Relaxed point defects in Zn2Co3O8 (P4332)

Each is one defect in a periodic cell, named by the atoms that it adds and removes. Nearby atoms may have rearranged, and its site needn't be the most stable one. Unless it was free, the lattice is the bulk crystal's, which may come from another functional.

One interstitial O atom (Co12O33Zn8, net moment 2 μB), relaxed in r2SCAN with the lattice free:
53
Lattice="-0.0217 -7.9634 -0.0078 -8.2057 -0.0216 -0.0166 -0.0167 -0.0074 -8.1342" pbc="T T T"
Zn -8.241 -7.888 -8.154
O -7.104 -4.83 -7.415
O -0.805 -2.893 -7.345
O -6.981 -1.17 -7.336
Co -7.179 -2.986 -7.208
Co -5.143 -0.994 -7.204
O -3.227 -0.888 -7.208
O -4.991 -7.173 -7.073
Co -3.11 -6.952 -7.09
O -5.284 -2.9 -7.069
O -1.297 -7.08 -6.891
O -3.221 -5.188 -6.936
Zn -6.239 -6.002 -6.153
Zn -2.013 -2.054 -6.151
O -7.051 -3.127 -5.405
O -5.193 -1.189 -5.366
O -3.369 -3.149 -5.29
O -3.048 -6.831 -5.179
Co -5.218 -3.009 -5.175
Co -1.151 -6.919 -5.087
Co -3.161 -4.931 -5.052
O -7.512 -6.897 -4.963
O -1.309 -5.113 -4.985
O -5.058 -4.915 -4.969
O -1.324 -0.813 -4.842
Zn -3.817 -0.45 -4.349
Zn -8.224 -3.97 -4.119
O -5.326 -3.043 -3.391
O -5.567 -7.499 -3.245
Co -7.334 -7.042 -3.169
O -1.029 -7.026 -3.172
O -3.266 -4.819 -3.25
Co -5.123 -4.859 -3.072
O -7.017 -5.133 -3.039
Co -1.138 -0.996 -3.003
O -7.522 -0.826 -3.007
O -0.966 -2.77 -2.875
O -4.697 -6.589 -2.841
O -2.903 -0.918 -2.791
Zn -6.155 -1.879 -2.096
Zn -2.142 -5.87 -2.031
O -7.273 -6.765 -1.281
O -5.35 -4.718 -1.267
O -0.817 -4.748 -1.172
Co -7.14 -4.974 -1.127
O -1.149 -1.075 -1.1
O -7.297 -3.073 -0.988
Co -0.988 -2.976 -1.004
Co -3.064 -0.981 -0.973
O -2.831 -2.808 -0.881
O -4.886 -1.115 -0.858
O -2.973 -7.117 -0.789
Zn -4.074 -3.988 -0.029
